Relaxed structures: MnIr2Zn

In MnIr2Zn, every Ir atom was replaced by Co, Ni, Ru or Pt. Each began in the structure of MnIr2Zn, and the atoms and the lattice relaxed within its symmetry.

MnIr2Zn (R-3m), spin-polarized, relaxed in r2SCAN (VASP):
{"group": "R-3m", "cell": {"a": 4.256, "c": 10.441}, "sites": [["Ir", "6c", 0, 0, 0.2491], ["Mn", "3a", 0, 0, 0], ["Zn", "3b", 0, 0, 0.5]]}

MnIr2Zn (R-3m), spin-polarized, relaxed in PBEsol (VASP):
{"group": "R-3m", "cell": {"a": 4.22, "c": 10.332}, "sites": [["Ir", "6c", 0, 0, 0.249], ["Mn", "3a", 0, 0, 0], ["Zn", "3b", 0, 0, 0.5]]}

MnCo2Zn (R-3m), spin-polarized, not the ground state, relaxed in PBEsol (VASP) (doubtful):
{"group": "R-3m", "cell": {"a": 3.971, "c": 9.747}, "sites": [["Co", "6c", 0, 0, 0.2484], ["Mn", "3a", 0, 0, 0], ["Zn", "3b", 0, 0, 0.5]]}

MnNi2Zn (R-3m), spin-polarized, not the ground state, relaxed in r2SCAN (VASP):
{"group": "R-3m", "cell": {"a": 4.061, "c": 10.022}, "sites": [["Mn", "3a", 0, 0, 0], ["Ni", "6c", 0, 0, 0.2495], ["Zn", "3b", 0, 0, 0.5]]}

MnNi2Zn (R-3m), spin-polarized, not the ground state, relaxed in PBEsol (VASP):
{"group": "R-3m", "cell": {"a": 4.018, "c": 9.907}, "sites": [["Mn", "3a", 0, 0, 0], ["Ni", "6c", 0, 0, 0.2497], ["Zn", "3b", 0, 0, 0.5]]}

MnRu2Zn (R-3m), spin-polarized, relaxed in PBEsol (VASP):
{"group": "R-3m", "cell": {"a": 4.173, "c": 10.203}, "sites": [["Mn", "3a", 0, 0, 0], ["Ru", "6c", 0, 0, 0.2497], ["Zn", "3b", 0, 0, 0.5]]}

MnPt2Zn (R-3m), spin-polarized, unstable to distortion according to a learned potential, relaxed in r2SCAN (VASP):
{"group": "R-3m", "cell": {"a": 4.351, "c": 10.682}, "sites": [["Mn", "3a", 0, 0, 0], ["Pt", "6c", 0, 0, 0.2494], ["Zn", "3b", 0, 0, 0.5]]}

MnPt2Zn (R-3m), spin-polarized, unstable to distortion according to a learned potential, relaxed in PBEsol (VASP):
{"group": "R-3m", "cell": {"a": 4.306, "c": 10.58}, "sites": [["Mn", "3a", 0, 0, 0], ["Pt", "6c", 0, 0, 0.2495], ["Zn", "3b", 0, 0, 0.5]]}

MnNi2Zn (R-3m), held on the lattice of MnIr2Zn, spin-polarized, relaxed in r2SCAN (VASP):
{"group": "R-3m", "cell": {"a": 4.256, "c": 20.882}, "sites": [["Mn", "3a", 0, 0, 0], ["Mn", "3b", 0, 0, 0.5], ["Ni", "6c", 0, 0, 0.1244], ["Ni", "6c", 0, 0, 0.3753], ["Zn", "6c", 0, 0, 0.2498]]}

MnNi2Zn (R-3m), held on the lattice of MnIr2Zn, spin-polarized, relaxed in PBEsol (VASP):
{"group": "R-3m", "cell": {"a": 4.22, "c": 10.332}, "sites": [["Mn", "3a", 0, 0, 0], ["Ni", "6c", 0, 0, 0.2493], ["Zn", "3b", 0, 0, 0.5]]}
